Relaxed structures from a DFT study of an O dangling bond (backed by one Si) near the interface of SiO2 on Si(110)

They can include metastable forms and reference structures, such as a clean host or a free molecule. Learned potentials proposed many of the starting structures, and made any amorphous part.

A periodic cell (H5O73Si152, charge -1), relaxed in r2SCAN:
230
Lattice="10.8886 0 0 0 11.5491 0 -0.1241 0.8352 31.0585" pbc="T T T"
Si 1.508 4.192 0.44
Si 1.555 0.4 0.645
Si 7.996 6.146 0.646
Si 7.949 2.192 0.655
Si 2.872 6.095 0.725
Si 1.465 7.973 0.653
Si 2.756 9.937 0.708
Si 6.615 0.27 0.841
Si 2.911 2.318 0.774
Si 8.069 9.989 0.796
Si 6.72 4.186 0.856
Si 6.705 8.084 0.867
Si 9.525 2.237 2.448
Si 0.041 4.16 2.387
Si 0.04 0.34 2.506
Si 9.544 6.089 2.455
Si 0.021 8.008 2.543
Si 9.554 9.954 2.611
Si 4.076 6.09 2.736
Si 4.006 9.931 2.704
Si 5.343 0.304 2.774
Si 4.06 2.276 2.797
Si 5.424 4.175 2.782
Si 5.394 8.04 2.784
Si 1.291 4.159 4.448
Si 1.309 0.313 4.519
Si 8.198 2.228 4.455
Si 8.205 6.078 4.457
Si 1.306 7.998 4.534
Si 6.826 0.306 4.577
Si 2.645 2.244 4.623
Si 6.851 4.157 4.601
Si 2.658 6.073 4.582
Si 6.842 8.003 4.603
Si 2.648 9.927 4.589
Si 8.193 9.935 4.551
Si 9.507 2.214 6.423
Si 10.858 4.144 6.409
Si 9.506 6.069 6.428
Si -0.024 0.293 6.461
Si 5.433 0.294 6.479
Si 4.066 2.222 6.496
Si 5.443 4.141 6.491
Si 4.065 6.059 6.476
Si -0.026 7.988 6.473
Si 5.435 7.986 6.494
Si 4.066 9.914 6.476
Si 9.512 9.917 6.49
Si 1.342 4.127 8.345
Si 1.351 0.276 8.383
Si 6.778 0.277 8.405
Si 2.708 2.204 8.41
Si 8.141 2.201 8.355
Si 6.782 4.126 8.414
Si 2.711 6.048 8.399
Si 8.138 6.054 8.357
Si 1.351 7.974 8.391
Si 6.775 7.974 8.425
Si 2.714 9.899 8.409
Si 8.137 9.899 8.402
Si 4.058 2.186 10.335
Si 9.507 2.183 10.275
Si -0.025 4.114 10.269
Si 5.421 4.112 10.334
Si 4.061 6.037 10.33
Si 9.505 6.041 10.274
Si -0.012 7.96 10.318
Si 4.06 9.883 10.347
Si 9.511 9.88 10.314
Si -0.019 11.807 10.305
Si 5.419 11.809 10.326
Si 5.423 7.962 10.356
Si 2.679 2.169 12.24
Si 8.143 2.167 12.2
Si 1.329 4.104 12.201
Si 6.789 4.099 12.245
Si 2.698 6.024 12.247
Si 8.148 6.029 12.2
Si 8.16 9.866 12.241
Si 1.328 11.785 12.242
Si 6.79 11.782 12.234
Si 1.336 7.949 12.262
Si 6.783 7.956 12.284
Si 2.699 9.871 12.277
Si 4.07 2.138 14.133
Si 9.521 2.148 14.1
Si -0.029 4.083 14.119
Si 9.501 6.025 14.114
Si 5.417 11.775 14.146
Si 5.41 4.07 14.159
Si 4.077 6.024 14.16
Si -0.014 7.938 14.201
Si 5.409 7.952 14.218
Si 9.493 9.844 14.183
Si 4.032 9.862 14.232
Si -0.025 11.77 14.173
Si 1.46 4.052 15.943
Si 8.201 2.133 16.022
Si 8.06 6.007 15.965
Si 2.772 2.111 16.076
Si 6.791 4.038 16.056
Si 2.714 6.011 16.067
Si 8.066 9.833 16.067
Si 1.321 11.798 16.115
Si 6.778 11.789 16.056
Si 1.308 7.919 16.172
Si 6.672 7.926 16.213
Si 2.678 9.856 16.199
Si 0.143 4.111 17.816
Si 9.497 5.88 17.767
Si 9.615 2.25 17.922
Si 4.128 2.121 18.018
Si 5.468 4.045 18.014
Si 4.013 5.886 18.025
Si 10.699 7.876 18.024
Si 9.421 9.87 17.961
Si -0.064 11.739 18.042
Si 5.481 11.745 18.018
Si 5.241 7.869 18.202
Si 3.993 9.934 18.202
O 8.588 2.713 19.129
O 8.555 5.472 19.06
H 3.225 2.135 19.208
O 0.949 4.229 19.256
O 6.505 11.695 19.306
O 6.369 4.068 19.4
O 3.129 5.703 19.4
O 8.549 9.998 19.357
O 0.828 11.487 19.399
O 6.056 7.618 19.622
O 3.137 10.275 19.581
Si 7.96 4.101 19.696
Si 1.876 5.124 20.243
Si 0.319 7.779 20.319
Si 7.468 10.801 20.253
Si 1.743 10.57 20.381
O 1.114 9.127 20.739
O 1.062 6.408 20.8
H 9.883 7.814 20.96
Si 6.077 8.174 21.143
O 6.626 9.694 21.066
O 8.352 4.146 21.227
O 8.176 11.811 21.296
O 2.342 4.163 21.447
O 4.605 8.233 21.816
O 1.836 11.382 21.755
O 6.957 7.209 22.103
O 4.823 3.784 22.248
O 6.653 2.007 22.604
Si 3.256 3.454 22.568
O 3.062 1.84 22.684
Si 8.662 4.626 22.721
Si 7.705 0.804 22.756
O 9.138 6.174 22.826
Si 1.882 0.776 23.074
Si 6.027 3.342 23.254
O 9.858 3.722 23.281
Si 8.06 7.293 23.315
O 0.592 1.706 23.372
Si 4.45 8.307 23.439
O 8.376 8.891 23.434
O 7.232 4.404 23.469
O 6.943 11.168 23.505
O 8.961 1.257 23.637
O 3.198 9.221 23.812
Si 10.132 2.304 24.003
O 4.238 6.807 24.013
O 2.928 4.023 24.051
O 5.805 8.946 24.079
Si 7.207 9.747 24.197
O 2.014 11.388 24.378
O 5.332 3.117 24.704
O 7.733 6.867 24.852
Si 2.249 9.878 24.972
Si 3.94 3.72 25.296
O 0.996 8.962 25.301
Si 3.671 6.581 25.53
O 10.116 2.566 25.601
O 2.088 6.746 25.575
O 7.619 10.042 25.729
O 10.188 7.261 25.779
O 4.172 5.126 26.049
O 8.994 4.918 26.071
Si 8.796 6.53 26.055
O 3.303 2.61 26.26
Si 0.828 7.5 26.344
O 3.125 10.066 26.347
H 6.291 12.152 26.296
O 4.38 7.716 26.43
Si 9.48 3.532 26.746
Si 6.739 10.863 26.829
Si 4.148 9.135 27.16
O 5.526 9.929 27.267
O 8.174 2.84 27.444
O 8.134 7.083 27.432
O 0.722 6.064 27.483
O 1.37 1.459 27.628
Si 2.636 2.449 27.712
O 1.102 8.417 27.702
O 10.507 3.767 27.966
O 7.565 11.091 28.193
O 2.199 3.898 28.284
Si 0.816 4.793 28.398
O 9.914 12.163 28.413
O 9.738 9.548 28.486
O 3.698 1.679 28.679
O 3.8 8.763 28.706
Si 7.514 3.394 28.808
O 7.506 4.993 28.799
Si 7.477 6.592 28.806
Si 0.419 9.276 28.831
Si 0.587 12.239 28.799
O 5.968 2.938 28.894
O 5.945 7.111 28.936
Si 8.986 10.923 28.881
O 1.154 10.731 28.97
Si 4.807 2.195 29.719
Si 4.787 7.952 29.692
O 0.66 5.074 30.024
O 8.337 2.905 30.135
O 8.343 7.077 30.11
O 0.71 1.44 30.235
O 0.49 8.616 30.319
O 8.851 10.948 30.494
O 5.491 0.997 30.573
O 3.86 6.948 30.562
H 3.592 10.767 30.64
O 4.037 3.186 30.747
O 5.529 9.022 30.658
H 5.645 5.069 30.782

A periodic cell (H5O73Si152, charge -1), relaxed in r2SCAN:
230
Lattice="10.8886 0 0 0 11.5491 0 -0.1241 0.8352 31.0585" pbc="T T T"
Si 1.52 4.093 0.52
Si 1.522 0.318 0.602
Si 7.934 2.152 0.63
Si 7.964 6.084 0.628
Si 1.446 7.898 0.632
Si 2.865 6.037 0.685
Si 2.736 9.866 0.689
Si 6.63 0.207 0.834
Si 2.915 2.207 0.767
Si 6.684 4.13 0.843
Si 6.687 8.035 0.836
Si 8.076 9.927 0.785
Si 9.509 2.193 2.433
Si 0.031 4.111 2.425
Si 9.525 6.04 2.439
Si 0.022 0.291 2.48
Si 0.006 7.956 2.526
Si 9.545 9.903 2.607
Si 4.071 6.042 2.702
Si 3.996 9.881 2.684
Si 5.348 0.248 2.764
Si 4.059 2.209 2.789
Si 5.407 4.122 2.776
Si 5.389 7.994 2.764
Si 8.189 2.192 4.446
Si 8.195 6.041 4.448
Si 1.297 0.278 4.497
Si 1.29 4.124 4.466
Si 1.299 7.962 4.517
Si 8.187 9.896 4.547
Si 6.821 0.266 4.573
Si 2.639 2.204 4.614
Si 6.841 4.12 4.592
Si 2.657 6.042 4.558
Si 6.832 7.968 4.59
Si 2.64 9.893 4.572
Si 10.859 0.271 6.448
Si 9.502 2.192 6.415
Si 10.853 4.123 6.419
Si 9.499 6.048 6.421
Si 5.428 0.272 6.475
Si 4.06 2.2 6.489
Si 5.437 4.12 6.484
Si 4.06 6.04 6.459
Si 5.429 7.966 6.485
Si 10.859 7.965 6.462
Si 4.057 9.894 6.464
Si 9.509 9.894 6.484
Si 8.138 2.195 8.349
Si 1.346 0.269 8.373
Si 6.774 0.27 8.4
Si 2.704 2.198 8.405
Si 1.338 4.12 8.35
Si 6.778 4.12 8.408
Si 2.708 6.042 8.385
Si 8.135 6.048 8.354
Si 1.347 7.966 8.383
Si 6.771 7.969 8.418
Si 2.709 9.893 8.4
Si 8.135 9.893 8.396
Si 4.056 2.195 10.33
Si 9.504 2.192 10.272
Si -0.027 4.123 10.275
Si 5.42 4.12 10.331
Si 4.06 6.045 10.316
Si 9.502 6.05 10.275
Si -0.014 7.968 10.314
Si 4.057 9.892 10.34
Si 9.509 9.889 10.309
Si -0.02 11.816 10.299
Si 5.417 11.817 10.324
Si 5.422 7.971 10.351
Si 2.68 2.193 12.238
Si 8.143 2.189 12.198
Si 1.33 4.128 12.207
Si 6.787 4.121 12.245
Si 2.7 6.048 12.233
Si 8.147 6.05 12.206
Si 8.16 9.89 12.237
Si 1.329 11.81 12.238
Si 6.788 11.805 12.234
Si 1.335 7.971 12.259
Si 6.784 7.979 12.28
Si 2.699 9.894 12.272
Si 4.068 2.176 14.134
Si 9.52 2.187 14.1
Si -0.026 4.118 14.13
Si 4.082 6.063 14.141
Si 9.499 6.055 14.126
Si 5.419 11.815 14.15
Si 5.412 4.107 14.162
Si -0.017 7.97 14.199
Si 5.418 7.989 14.219
Si 4.035 9.897 14.228
Si 9.498 9.884 14.176
Si -0.022 11.81 14.17
Si 8.208 2.193 16.03
Si 1.458 4.099 15.962
Si 8.07 6.047 15.991
Si 2.716 6.059 16.038
Si 2.772 2.157 16.079
Si 6.782 4.089 16.072
Si 8.079 9.896 16.06
Si 1.32 11.842 16.115
Si 6.784 11.846 16.059
Si 1.299 7.961 16.171
Si 6.7 7.982 16.209
Si 2.671 9.894 16.186
Si 9.501 5.933 17.81
Si 9.629 2.317 17.934
Si 0.168 4.181 17.861
Si 4.123 2.174 18.026
Si 5.454 4.107 18.037
Si 4.022 5.98 17.985
Si 10.685 7.949 18.027
Si 9.418 9.945 17.965
Si 5.466 11.792 18.009
Si -0.052 11.807 18.056
Si 5.273 7.936 18.186
Si 3.991 9.977 18.176
O 8.572 2.759 19.123
O 8.574 5.513 19.114
H 3.212 2.174 19.21
O 0.994 4.319 19.293
O 3.068 5.941 19.319
O 8.527 10.064 19.349
O 6.453 11.708 19.32
O 6.368 4.131 19.416
O 0.86 11.593 19.402
O 6.056 7.665 19.62
O 3.137 10.309 19.551
Si 7.958 4.139 19.725
Si 1.889 5.311 20.225
Si 0.278 7.913 20.327
Si 7.439 10.836 20.264
Si 1.773 10.663 20.383
O 1.086 9.248 20.738
O 1.006 6.535 20.797
H 9.834 7.958 20.951
O 6.645 9.708 21.096
Si 6.073 8.192 21.156
O 8.345 4.125 21.262
O 8.118 11.876 21.29
O 2.498 4.48 21.448
O 1.951 11.471 21.741
O 4.594 8.262 21.808
O 6.957 7.2 22.096
O 4.955 3.971 22.331
O 3.116 2.074 22.372
Si 3.363 3.657 22.517
O 6.631 2.018 22.731
Si 8.753 4.612 22.735
Si 7.729 0.839 22.782
O 9.177 6.18 22.793
Si 2.111 0.947 22.994
O 9.995 3.747 23.264
Si 8.084 7.283 23.286
O 0.742 1.72 23.419
Si 6.096 3.406 23.35
Si 4.397 8.394 23.429
O 8.38 8.873 23.438
O 9.052 1.315 23.538
O 7.376 4.374 23.573
O 7.041 11.188 23.573
O 3.165 9.296 23.827
Si 10.246 2.299 23.967
O 2.953 4.048 24.043
O 4.146 6.88 23.999
O 5.802 8.965 24.037
Si 7.22 9.731 24.207
O 2.733 11.766 24.272
O 5.363 3.251 24.796
O 7.802 6.837 24.837
O 0.707 10.023 24.778
Si 2.223 10.26 24.819
Si 3.925 3.798 25.324
Si 3.619 6.694 25.521
O 10.142 2.538 25.577
O 2.014 6.896 25.611
O 7.571 9.941 25.77
O 10.268 7.116 25.905
O 9.019 4.863 26.123
O 4.05 5.227 26.074
Si 8.796 6.467 26.065
O 3.299 2.689 26.302
O 2.918 10.079 26.332
H 6.535 12.224 26.29
O 4.355 7.824 26.396
Si 9.468 3.437 26.736
Si 0.804 7.065 26.656
Si 6.74 10.873 26.814
Si 4.042 9.255 27.093
O 5.358 10.161 27.152
O 8.147 2.773 27.422
O 8.119 7.032 27.424
O 1.388 1.329 27.567
O 1.028 8.316 27.644
Si 2.664 2.299 27.715
O 0.875 5.801 27.669
O 10.482 3.609 27.993
O 7.514 10.951 28.236
O 9.895 12.057 28.364
O 2.189 3.653 28.481
O 9.701 9.445 28.498
O 3.738 1.499 28.635
Si 0.807 4.496 28.577
O 7.407 4.938 28.738
O 3.786 8.821 28.656
Si 0.575 12.13 28.734
Si 7.474 3.339 28.778
Si 7.418 6.54 28.777
Si 0.384 9.19 28.807
O 5.946 2.837 28.874
O 5.902 7.105 28.883
O 1.138 10.623 28.926
Si 8.962 10.833 28.874
Si 4.742 7.959 29.628
Si 4.809 2.06 29.697
O 8.319 2.893 30.106
O 0.57 4.871 30.144
O 8.298 6.987 30.085
O 0.71 1.342 30.169
O 0.502 8.505 30.278
O 3.793 6.942 30.471
O 8.874 10.897 30.493
O 5.516 0.889 30.563
O 5.5 8.978 30.639
H 3.564 10.706 30.616
O 4.021 3.044 30.719
H 5.598 5.018 30.776

A periodic cell (H5O73Si152, charge -1), relaxed in r2SCAN:
230
Lattice="10.8886 0 0 0 11.5491 0 -0.1241 0.8352 31.0585" pbc="T T T"
Si 1.512 4.115 0.529
Si 1.486 0.329 0.602
Si 7.908 2.175 0.632
Si 7.939 6.1 0.625
Si 1.428 7.913 0.648
Si 2.858 6.066 0.664
Si 2.713 9.884 0.696
Si 6.619 0.218 0.832
Si 2.889 2.214 0.769
Si 6.655 4.149 0.846
Si 6.666 8.052 0.845
Si 8.061 9.934 0.792
Si 9.494 2.212 2.43
Si 0.021 4.13 2.43
Si 9.506 6.052 2.436
Si 0.003 0.308 2.486
Si 10.874 7.969 2.532
Si 9.531 9.918 2.61
Si 4.062 6.052 2.687
Si 3.982 9.894 2.685
Si 5.339 0.257 2.763
Si 4.042 2.215 2.788
Si 5.389 4.13 2.782
Si 5.373 8.005 2.77
Si 8.179 2.203 4.447
Si 8.183 6.05 4.449
Si 1.286 0.289 4.5
Si 1.28 4.135 4.469
Si 2.648 6.052 4.548
Si 1.289 7.971 4.516
Si 8.176 9.906 4.549
Si 6.812 0.277 4.574
Si 2.63 2.213 4.617
Si 6.829 4.128 4.594
Si 6.822 7.978 4.591
Si 2.629 9.904 4.573
Si 9.495 2.2 6.415
Si 10.847 4.13 6.422
Si 9.492 6.054 6.42
Si 5.421 0.28 6.477
Si 10.852 0.278 6.451
Si 4.053 2.207 6.491
Si 5.43 4.127 6.487
Si 4.053 6.047 6.452
Si 5.423 7.974 6.486
Si 10.853 7.972 6.463
Si 4.051 9.901 6.463
Si 9.503 9.9 6.484
Si 1.344 0.274 8.373
Si 6.773 0.274 8.4
Si 2.702 2.202 8.408
Si 8.135 2.199 8.35
Si 1.336 4.125 8.351
Si 6.776 4.125 8.409
Si 2.706 6.047 8.382
Si 8.133 6.052 8.356
Si 1.345 7.971 8.382
Si 6.769 7.973 8.416
Si 2.707 9.897 8.4
Si 8.133 9.897 8.398
Si 4.058 2.196 10.331
Si 9.506 2.194 10.271
Si -0.025 4.125 10.278
Si 5.421 4.122 10.333
Si 4.061 6.047 10.312
Si 9.504 6.051 10.276
Si -0.012 7.97 10.314
Si 5.423 7.972 10.349
Si 4.059 9.893 10.337
Si 9.511 9.891 10.308
Si -0.019 11.818 10.3
Si 5.419 11.819 10.325
Si 2.687 2.192 12.24
Si 8.148 2.189 12.199
Si 1.336 4.126 12.208
Si 6.793 4.12 12.245
Si 2.705 6.047 12.232
Si 8.153 6.049 12.208
Si 8.166 9.89 12.238
Si 1.335 11.809 12.237
Si 6.794 11.805 12.234
Si 1.34 7.97 12.258
Si 6.791 7.978 12.275
Si 2.705 9.893 12.27
Si 4.078 2.174 14.135
Si 9.529 2.184 14.1
Si -0.015 4.115 14.133
Si 4.091 6.059 14.139
Si 9.51 6.05 14.127
Si 5.423 4.104 14.165
Si -0.009 7.967 14.199
Si 5.428 7.985 14.212
Si 4.046 9.894 14.222
Si 9.508 9.882 14.175
Si -0.012 11.808 14.17
Si 5.429 11.813 14.152
Si 8.226 2.187 16.034
Si 1.47 4.095 15.966
Si 8.088 6.037 15.997
Si 2.729 6.055 16.038
Si 2.785 2.154 16.081
Si 6.794 4.081 16.076
Si 8.092 9.894 16.06
Si 1.336 11.837 16.113
Si 6.796 11.844 16.062
Si 1.31 7.956 16.169
Si 6.721 7.974 16.193
Si 2.684 9.887 16.176
Si 9.519 5.924 17.82
Si 9.654 2.308 17.939
Si 0.192 4.176 17.875
Si 4.13 2.166 18.034
Si 5.465 4.097 18.042
Si 4.04 5.975 17.985
Si 10.698 7.945 18.026
Si 9.437 9.944 17.963
Si 5.475 11.786 18.011
Si -0.023 11.797 18.062
Si 5.302 7.927 18.161
Si 4.01 9.959 18.162
O 8.584 2.745 19.116
O 8.594 5.499 19.125
H 3.219 2.164 19.216
O 1.028 4.315 19.297
O 3.086 5.951 19.316
O 8.546 10.075 19.346
O 6.462 11.705 19.322
O 6.384 4.124 19.417
O 0.894 11.57 19.395
O 3.151 10.248 19.532
O 6.116 7.669 19.584
Si 7.974 4.122 19.728
Si 1.923 5.305 20.239
Si 0.303 7.909 20.322
Si 7.459 10.846 20.264
Si 1.814 10.655 20.396
O 1.097 9.244 20.748
O 1.028 6.532 20.794
H 9.855 7.941 20.943
Si 6.142 8.178 21.121
O 6.681 9.703 21.097
O 8.361 4.092 21.265
O 8.134 11.886 21.291
O 2.546 4.505 21.463
O 2.055 11.466 21.716
O 4.669 8.2 21.796
O 7.043 7.194 22.053
O 2.98 2.037 22.343
O 4.945 3.844 22.344
Si 3.329 3.564 22.52
Si 8.744 4.572 22.747
Si 7.815 0.811 22.813
O 9.223 6.13 22.803
O 6.735 1.999 22.853
Si 2.104 0.791 23.145
O 9.954 3.695 23.31
Si 8.145 7.25 23.263
Si 6.095 3.377 23.389
Si 4.506 8.332 23.41
O 8.489 8.834 23.435
O 9.189 1.203 23.531
O 0.878 1.842 23.601
O 7.342 4.408 23.558
O 7.128 11.137 23.58
O 3.315 9.291 23.833
Si 10.302 2.269 24.018
O 2.974 4.043 24.048
O 4.161 6.855 24.004
O 5.912 8.882 24.021
O 1.266 10.974 24.076
Si 7.312 9.68 24.196
O 3.411 11.935 24.178
Si 2.684 10.546 24.668
O 7.829 6.835 24.821
O 5.382 3.272 24.853
Si 3.921 3.795 25.334
Si 3.599 6.687 25.516
O 10.086 2.506 25.625
O 1.988 6.899 25.601
O 7.642 9.883 25.77
O 10.269 7.141 25.932
O 9.034 4.875 26.143
O 4.02 5.234 26.096
Si 8.794 6.472 26.068
O 3.28 2.707 26.337
O 2.846 10.113 26.254
H 6.724 12.23 26.263
O 4.297 7.857 26.379
Si 0.806 7.036 26.682
Si 9.438 3.437 26.758
Si 6.788 10.857 26.759
O 5.316 10.256 26.923
Si 4.026 9.315 27.026
O 8.101 2.803 27.435
O 8.099 7.042 27.415
O 1.35 1.332 27.579
O 1.039 8.32 27.637
Si 2.634 2.297 27.733
O 0.873 5.786 27.694
O 10.445 3.609 28.025
O 7.467 10.837 28.236
O 9.847 12.02 28.35
O 2.153 3.635 28.526
O 9.698 9.413 28.488
Si 0.776 4.482 28.61
O 3.832 8.959 28.611
O 3.699 1.484 28.656
O 7.328 4.969 28.735
Si 0.526 12.128 28.737
Si 7.42 3.371 28.782
Si 7.381 6.569 28.768
Si 0.38 9.18 28.813
O 5.902 2.844 28.874
O 5.878 7.175 28.855
O 1.113 10.625 28.911
Si 8.927 10.785 28.872
Si 4.726 8.039 29.601
Si 4.778 2.056 29.704
O 8.279 2.932 30.103
O 8.263 7.005 30.077
O 0.645 1.328 30.178
O 0.535 4.884 30.166
O 0.502 8.501 30.28
O 3.732 7.032 30.406
O 8.848 10.863 30.486
O 5.504 0.891 30.562
O 5.483 9.019 30.644
H 3.531 10.723 30.614
O 4.001 3.043 30.728
H 5.558 5.045 30.786

A periodic cell (H5O73Si152, net moment 1 μB), relaxed in r2SCAN:
230
Lattice="10.8886 0 0 0 11.5491 0 -0.1241 0.8352 31.0585" pbc="T T T"
Si 1.521 4.092 0.522
Si 1.513 0.316 0.599
Si 7.933 2.15 0.624
Si 7.965 6.08 0.628
Si 1.442 7.896 0.644
Si 2.868 6.037 0.679
Si 2.733 9.864 0.69
Si 6.628 0.205 0.831
Si 2.915 2.2 0.761
Si 6.68 4.129 0.841
Si 6.689 8.034 0.843
Si 8.077 9.925 0.791
Si 9.507 2.194 2.429
Si 0.033 4.109 2.425
Si 9.523 6.038 2.44
Si 0.022 0.29 2.481
Si 0.004 7.953 2.533
Si 9.545 9.904 2.611
Si 4.072 6.041 2.697
Si 3.994 9.881 2.683
Si 5.349 0.244 2.762
Si 4.056 2.207 2.786
Si 5.407 4.116 2.775
Si 5.39 7.99 2.768
Si 8.189 2.189 4.443
Si 8.195 6.038 4.448
Si 1.296 0.278 4.497
Si 1.289 4.124 4.465
Si 1.299 7.961 4.52
Si 8.187 9.893 4.548
Si 6.819 0.267 4.573
Si 2.641 2.2 4.613
Si 6.839 4.12 4.593
Si 2.659 6.038 4.555
Si 6.831 7.968 4.594
Si 2.641 9.89 4.573
Si 10.86 0.268 6.448
Si 9.5 2.193 6.413
Si 10.854 4.119 6.418
Si 9.498 6.048 6.422
Si 5.428 0.27 6.476
Si 4.058 2.2 6.49
Si 5.437 4.117 6.485
Si 4.059 6.04 6.459
Si 5.429 7.963 6.488
Si 10.86 7.962 6.464
Si 4.056 9.895 6.466
Si 9.508 9.894 6.485
Si 8.14 2.191 8.349
Si 1.344 0.271 8.374
Si 6.774 0.271 8.401
Si 2.704 2.195 8.406
Si 1.336 4.121 8.351
Si 6.778 4.121 8.409
Si 2.708 6.04 8.385
Si 8.136 6.045 8.355
Si 1.345 7.968 8.386
Si 6.77 7.97 8.42
Si 2.709 9.89 8.402
Si 8.136 9.89 8.399
Si 4.054 2.196 10.331
Si 9.503 2.193 10.274
Si -0.026 4.121 10.277
Si 5.42 4.118 10.332
Si 4.058 6.047 10.316
Si 9.501 6.051 10.278
Si -0.014 7.967 10.317
Si 4.055 9.894 10.342
Si 9.508 9.891 10.312
Si -0.02 11.814 10.302
Si 5.418 11.815 10.326
Si 5.422 7.969 10.352
Si 2.681 2.191 12.24
Si 8.142 2.189 12.2
Si 1.329 4.129 12.209
Si 6.786 4.123 12.246
Si 2.699 6.047 12.234
Si 8.146 6.049 12.208
Si 8.159 9.89 12.24
Si 1.328 11.812 12.24
Si 6.786 11.808 12.237
Si 1.333 7.973 12.262
Si 6.783 7.981 12.282
Si 2.699 9.893 12.275
Si 4.067 2.179 14.137
Si 9.518 2.189 14.103
Si -0.026 4.118 14.132
Si 4.081 6.065 14.142
Si 9.498 6.057 14.129
Si 5.412 4.107 14.163
Si -0.019 7.97 14.201
Si 5.418 7.989 14.22
Si 4.035 9.899 14.231
Si 9.497 9.887 14.179
Si -0.023 11.81 14.173
Si 5.418 11.815 14.154
Si 8.208 2.195 16.034
Si 1.455 4.102 15.966
Si 8.071 6.047 15.994
Si 2.714 6.061 16.038
Si 2.77 2.159 16.081
Si 6.78 4.091 16.073
Si 8.079 9.899 16.063
Si 1.32 11.844 16.116
Si 6.783 11.85 16.064
Si 1.297 7.964 16.173
Si 6.702 7.984 16.207
Si 2.67 9.894 16.187
Si 9.498 5.937 17.816
Si 9.628 2.323 17.939
Si 0.168 4.186 17.868
Si 4.118 2.176 18.028
Si 5.45 4.108 18.036
Si 4.022 5.983 17.983
Si 10.682 7.953 18.026
Si 9.417 9.952 17.969
Si 5.463 11.794 18.012
Si -0.052 11.814 18.056
Si 5.278 7.936 18.179
Si 3.991 9.976 18.175
O 8.571 2.761 19.129
O 8.575 5.515 19.121
H 3.208 2.175 19.211
O 0.995 4.327 19.299
O 3.07 5.951 19.32
O 6.446 11.712 19.326
O 6.363 4.134 19.415
O 8.527 10.073 19.354
O 0.862 11.602 19.405
O 6.072 7.665 19.609
O 3.134 10.299 19.552
Si 7.953 4.141 19.725
Si 1.891 5.323 20.226
Si 0.274 7.92 20.324
Si 7.435 10.841 20.266
Si 1.77 10.663 20.375
O 1.072 9.259 20.749
O 1.01 6.548 20.8
H 9.831 7.958 20.952
Si 6.088 8.188 21.142
O 6.645 9.708 21.098
O 8.325 4.126 21.267
O 8.107 11.881 21.298
O 2.502 4.5 21.454
O 1.958 11.47 21.74
O 4.606 8.242 21.799
O 6.968 7.201 22.093
O 4.959 3.984 22.346
O 3.114 2.093 22.367
Si 3.367 3.679 22.522
Si 8.748 4.612 22.734
Si 7.719 0.84 22.789
O 6.623 2.02 22.753
O 9.185 6.177 22.793
Si 2.103 0.972 22.964
O 9.992 3.742 23.255
Si 8.096 7.283 23.28
O 0.73 1.709 23.417
Si 6.096 3.414 23.367
Si 4.42 8.369 23.414
O 8.392 8.875 23.434
O 9.046 1.304 23.548
O 7.38 4.377 23.589
O 7.032 11.184 23.578
O 3.186 9.293 23.801
Si 10.235 2.301 23.965
O 4.137 6.873 24.001
O 5.809 8.952 24.035
O 2.948 4.053 24.05
Si 7.225 9.725 24.203
O 2.712 11.78 24.26
O 0.745 10.064 24.709
O 5.357 3.26 24.811
O 7.815 6.845 24.835
Si 2.309 10.27 24.791
Si 3.916 3.799 25.335
Si 3.62 6.695 25.529
O 10.144 2.536 25.575
O 2.018 6.928 25.622
O 7.581 9.929 25.767
O 10.28 7.119 25.914
O 9.033 4.866 26.121
O 4.034 5.229 26.088
Si 8.802 6.469 26.067
O 3.283 2.686 26.304
O 2.886 10.043 26.315
H 6.625 12.248 26.289
O 4.372 7.834 26.383
Si 9.468 3.436 26.735
Si 0.809 7.046 26.679
Si 6.76 10.884 26.799
Si 4.06 9.264 27.079
O 5.326 10.234 27.059
O 8.144 2.777 27.416
O 8.124 7.032 27.423
O 1.382 1.311 27.569
Si 2.658 2.283 27.721
O 0.896 5.777 27.672
O 1.023 8.307 27.656
O 10.481 3.599 27.994
O 7.495 10.903 28.243
O 9.881 12.035 28.353
O 2.184 3.629 28.498
O 9.694 9.426 28.505
O 3.739 1.482 28.631
Si 0.806 4.476 28.589
O 3.822 8.855 28.642
O 7.395 4.939 28.731
Si 0.559 12.119 28.737
Si 7.467 3.34 28.772
Si 7.418 6.54 28.776
Si 0.374 9.177 28.824
O 5.942 2.83 28.865
O 5.905 7.115 28.876
O 1.127 10.612 28.927
Si 8.949 10.813 28.878
Si 4.75 7.97 29.626
Si 4.809 2.049 29.692
O 8.314 2.895 30.099
O 0.564 4.865 30.149
O 8.297 6.984 30.085
O 0.691 1.332 30.17
O 0.496 8.493 30.291
O 3.777 6.962 30.45
O 8.87 10.892 30.494
O 5.52 0.88 30.557
O 5.504 8.98 30.644
H 3.559 10.705 30.614
O 4.021 3.033 30.713
H 5.591 5.018 30.774
